Relaxed structures: P-3m1 CaZn2P2(0001) on Fd-3m Si(110)

6 cells of CaZn2P2(0001) on 4 of Si(110), with [11-20] along [1-10]; the film is strained by +4.4% and −4.1% in the plane and +0.2% along its normal. The learned potential PET-MAD placed the film on the substrate, for up to three pairs of terminations. DFT then relaxed up to 6 Å on each side of the interface, with the rest of the substrate held and the rest of the film rigid, and the same atoms of each slab alone.

The interface (24 Ca, 8 H, 48 P, 96 Si and 48 Zn atoms), relaxed in r2SCAN+rVV10:
224
Lattice="3.8403 0 0 0 21.724 0 0 0 64" pbc="T T F"
H 0.008 2.223 7.208
H 1.932 4.58 7.208
H 0.008 7.654 7.208
H 1.932 10.011 7.208
H 0.008 13.085 7.208
H 1.932 15.442 7.208
H 0.008 18.516 7.208
H 1.932 20.873 7.208
Si 1.927 0.02 8.424
Si 0.008 1.355 8.425
Si 1.927 5.451 8.424
Si 0.008 6.786 8.425
Si 1.927 10.882 8.424
Si 0.008 12.217 8.425
Si 1.927 16.313 8.424
Si 0.008 17.648 8.425
Si 0.006 2.723 10.324
Si 1.927 4.077 10.323
Si 0.006 8.154 10.324
Si 1.927 9.508 10.323
Si 0.006 13.585 10.324
Si 1.927 14.939 10.323
Si 0.006 19.016 10.324
Si 1.927 20.37 10.323
Si 1.922 0.004 12.238
Si 0.004 1.359 12.236
Si 1.922 5.435 12.238
Si 0.004 6.79 12.236
Si 1.922 10.866 12.238
Si 0.004 12.221 12.236
Si 1.922 16.297 12.238
Si 0.004 17.652 12.236
Si 0 2.715 14.151
Si 1.92 4.073 14.151
Si 0 8.146 14.151
Si 1.92 9.504 14.151
Si 0 13.578 14.151
Si 1.92 14.935 14.151
Si 0 19.009 14.151
Si 1.92 20.366 14.151
Si 1.92 0 16.071
Si 0 1.358 16.071
Si 1.92 5.431 16.071
Si 0 6.789 16.071
Si 1.92 10.862 16.071
Si 0 12.22 16.071
Si 1.92 16.293 16.071
Si 0 17.651 16.071
Si 0 2.715 17.991
Si 1.92 4.073 17.991
Si 0 8.146 17.991
Si 1.92 9.504 17.991
Si 0 13.578 17.991
Si 1.92 14.935 17.991
Si 0 19.009 17.991
Si 1.92 20.366 17.991
Si 1.92 0 19.912
Si 0 1.358 19.912
Si 1.92 5.431 19.912
Si 0 6.789 19.912
Si 1.92 10.862 19.912
Si 0 12.22 19.912
Si 1.92 16.293 19.912
Si 0 17.651 19.912
Si 0 2.715 21.832
Si 1.92 4.073 21.832
Si 0 8.146 21.832
Si 1.92 9.504 21.832
Si 0 13.578 21.832
Si 1.92 14.935 21.832
Si 0 19.009 21.832
Si 1.92 20.366 21.832
Si 1.92 0 23.752
Si 0 1.358 23.752
Si 1.92 5.431 23.752
Si 0 6.789 23.752
Si 1.92 10.862 23.752
Si 0 12.22 23.752
Si 1.92 16.293 23.752
Si 0 17.651 23.752
Si 1.921 4.049 25.644
Si 1.916 14.912 25.644
Si 3.838 2.69 25.694
Si 0.013 8.154 25.709
Si 1.934 9.515 25.672
Si 3.839 13.552 25.694
Si 3.824 19.017 25.708
Si 1.903 20.379 25.672
Si 1.941 5.44 27.518
Si 1.894 16.303 27.518
Si 0.013 6.783 27.647
Si 1.957 10.844 27.611
Si 3.822 17.646 27.645
Si 1.877 21.707 27.612
Si 3.781 1.362 27.657
Si 0.052 12.224 27.657
Si 3.706 2.865 29.47
Si 1.767 4.201 29.478
Si 1.903 9.402 29.454
Si 0.126 13.725 29.471
Si 2.064 15.061 29.477
Si 1.929 20.265 29.454
Si 3.793 8.068 29.685
Si 0.038 18.93 29.685
Zn 1.494 5.688 31.385
Zn 2.659 10.504 31.394
Zn 2.334 16.549 31.385
Zn 1.171 21.368 31.392
P 3.425 7.085 31.742
P 0.403 17.945 31.741
Zn 3.133 2.427 31.819
Zn 0.695 13.288 31.819
P 3.105 0.146 32.521
P 0.725 11.007 32.522
P 1.206 3.592 32.552
P 2.622 14.453 32.552
Ca 1.015 8.547 33.961
Ca 2.814 19.409 33.96
Ca 3.074 4.904 34.106
Ca 0.754 15.765 34.106
Ca 1.101 1.322 34.258
Ca 2.727 12.184 34.259
P 0.999 6.186 35.877
P 2.882 9.757 35.892
P 2.829 17.048 35.877
P 0.946 20.619 35.892
P 2.911 2.553 35.979
P 0.917 13.415 35.979
Zn 2.874 0.177 36.621
Zn 0.954 3.797 36.621
Zn 2.874 7.418 36.621
Zn 0.954 11.039 36.621
Zn 2.874 14.659 36.621
Zn 0.954 18.28 36.621
Zn 2.879 2.513 38.42
Zn 0.958 6.134 38.42
Zn 2.879 9.755 38.42
Zn 0.958 13.375 38.42
Zn 2.879 16.996 38.42
Zn 0.958 20.617 38.42
P 2.877 0.14 39.132
P 0.957 3.761 39.132
P 2.877 7.382 39.132
P 0.957 11.002 39.132
P 2.877 14.623 39.132
P 0.957 18.244 39.132
Ca 0.955 1.346 40.922
Ca 2.876 4.967 40.922
Ca 0.955 8.588 40.922
Ca 2.876 12.208 40.922
Ca 0.955 15.829 40.922
Ca 2.876 19.45 40.922
P 2.875 2.554 42.714
P 0.955 6.174 42.714
P 2.875 9.795 42.714
P 0.955 13.415 42.714
P 2.875 17.036 42.714
P 0.955 20.657 42.714
Zn 2.874 0.177 43.425
Zn 0.954 3.797 43.425
Zn 2.874 7.418 43.425
Zn 0.954 11.039 43.425
Zn 2.874 14.659 43.425
Zn 0.954 18.28 43.425
Zn 2.879 2.513 45.224
Zn 0.958 6.134 45.224
Zn 2.879 9.755 45.224
Zn 0.958 13.375 45.224
Zn 2.879 16.996 45.224
Zn 0.958 20.617 45.224
P 2.877 0.14 45.935
P 0.957 3.761 45.935
P 2.877 7.382 45.935
P 0.957 11.002 45.935
P 2.877 14.623 45.935
P 0.957 18.244 45.935
Ca 0.955 1.346 47.726
Ca 2.876 4.967 47.726
Ca 0.955 8.588 47.726
Ca 2.876 12.208 47.726
Ca 0.955 15.829 47.726
Ca 2.876 19.45 47.726
P 2.875 2.554 49.518
P 0.955 6.174 49.518
P 2.875 9.795 49.518
P 0.955 13.415 49.518
P 2.875 17.036 49.518
P 0.955 20.657 49.518
Zn 2.874 0.177 50.228
Zn 0.954 3.797 50.228
Zn 2.874 7.418 50.228
Zn 0.954 11.039 50.228
Zn 2.874 14.659 50.228
Zn 0.954 18.28 50.228
Zn 2.879 2.513 52.027
Zn 0.958 6.134 52.027
Zn 2.879 9.755 52.027
Zn 0.958 13.375 52.027
Zn 2.879 16.996 52.027
Zn 0.958 20.617 52.027
P 2.877 0.151 52.729
P 0.957 3.772 52.729
P 2.877 7.392 52.729
P 0.957 11.013 52.729
P 2.877 14.634 52.729
P 0.957 18.254 52.729
Ca 0.954 1.383 54.501
Ca 2.874 5.003 54.501
Ca 0.954 8.624 54.501
Ca 2.874 12.245 54.501
Ca 0.954 15.866 54.501
Ca 2.874 19.486 54.501
P 2.875 2.548 56.422
P 0.955 6.168 56.422
P 2.875 9.789 56.422
P 0.955 13.41 56.422
P 2.875 17.03 56.422
P 0.955 20.651 56.422
Zn 2.875 0.188 56.775
Zn 0.955 3.809 56.775
Zn 2.875 7.43 56.775
Zn 0.955 11.05 56.775
Zn 2.875 14.671 56.775
Zn 0.955 18.292 56.775

The strained slab of P-3m1 CaZn2P2(0001) alone (24 Ca, 48 P and 48 Zn atoms), relaxed in r2SCAN+rVV10:
120
Lattice="3.8403 0 0 0 21.724 0 0 0 38.4" pbc="T T F"
Zn 2.873 2.537 6.743
Zn 0.953 6.158 6.743
Zn 2.873 9.779 6.743
Zn 0.953 13.399 6.743
Zn 2.873 17.019 6.743
Zn 0.953 20.641 6.743
P 2.873 0.17 7.093
P 0.953 3.79 7.094
P 2.873 7.412 7.093
P 0.953 11.032 7.093
P 2.873 14.652 7.094
P 0.953 18.273 7.093
Ca 0.953 1.333 9.006
Ca 2.874 4.954 9.007
Ca 0.954 8.575 9.007
Ca 2.874 12.195 9.006
Ca 0.953 15.815 9.007
Ca 2.873 19.437 9.007
P 2.874 2.568 10.795
P 0.954 6.189 10.795
P 2.874 9.81 10.794
P 0.954 13.43 10.794
P 2.874 17.051 10.794
P 0.954 20.672 10.794
Zn 2.874 0.2 11.498
Zn 0.954 3.82 11.498
Zn 2.874 7.441 11.498
Zn 0.954 11.061 11.498
Zn 2.874 14.682 11.498
Zn 0.954 18.303 11.498
Zn 2.879 2.536 13.297
Zn 0.959 6.157 13.297
Zn 2.879 9.778 13.297
Zn 0.959 13.398 13.297
Zn 2.879 17.019 13.297
Zn 0.959 20.64 13.297
P 2.877 0.163 14.009
P 0.957 3.784 14.009
P 2.877 7.404 14.009
P 0.957 11.025 14.009
P 2.877 14.646 14.009
P 0.957 18.267 14.009
Ca 0.955 1.369 15.799
Ca 2.876 4.99 15.799
Ca 0.955 8.611 15.799
Ca 2.876 12.231 15.799
Ca 0.955 15.852 15.799
Ca 2.876 19.473 15.799
P 2.875 2.576 17.591
P 0.955 6.197 17.591
P 2.875 9.818 17.591
P 0.955 13.438 17.591
P 2.875 17.059 17.591
P 0.955 20.68 17.591
Zn 2.874 0.2 18.302
Zn 0.954 3.82 18.302
Zn 2.874 7.441 18.302
Zn 0.954 11.061 18.302
Zn 2.874 14.682 18.302
Zn 0.954 18.303 18.302
Zn 2.879 2.536 20.101
Zn 0.959 6.157 20.101
Zn 2.879 9.778 20.101
Zn 0.959 13.398 20.101
Zn 2.879 17.019 20.101
Zn 0.959 20.64 20.101
P 2.877 0.163 20.812
P 0.957 3.784 20.812
P 2.877 7.404 20.812
P 0.957 11.025 20.812
P 2.877 14.646 20.812
P 0.957 18.267 20.812
Ca 0.955 1.369 22.603
Ca 2.876 4.99 22.603
Ca 0.955 8.611 22.603
Ca 2.876 12.231 22.603
Ca 0.955 15.852 22.603
Ca 2.876 19.473 22.603
P 2.875 2.576 24.395
P 0.955 6.197 24.395
P 2.875 9.818 24.395
P 0.955 13.438 24.395
P 2.875 17.059 24.395
P 0.955 20.68 24.395
Zn 2.874 0.2 25.105
Zn 0.954 3.82 25.105
Zn 2.874 7.441 25.105
Zn 0.954 11.061 25.105
Zn 2.874 14.682 25.105
Zn 0.954 18.303 25.105
Zn 2.879 2.536 26.904
Zn 0.959 6.157 26.904
Zn 2.879 9.778 26.904
Zn 0.959 13.398 26.904
Zn 2.879 17.019 26.904
Zn 0.959 20.64 26.904
P 2.877 0.174 27.606
P 0.957 3.795 27.606
P 2.877 7.415 27.606
P 0.957 11.036 27.606
P 2.877 14.656 27.606
P 0.957 18.277 27.606
Ca 0.954 1.406 29.377
Ca 2.874 5.026 29.377
Ca 0.954 8.647 29.377
Ca 2.874 12.268 29.377
Ca 0.954 15.888 29.377
Ca 2.874 19.509 29.377
P 2.875 2.571 31.299
P 0.955 6.191 31.299
P 2.875 9.812 31.299
P 0.955 13.433 31.299
P 2.875 17.053 31.299
P 0.955 20.674 31.299
Zn 2.875 0.211 31.652
Zn 0.955 3.832 31.652
Zn 2.875 7.453 31.652
Zn 0.955 11.073 31.652
Zn 2.875 14.694 31.652
Zn 0.955 18.315 31.652
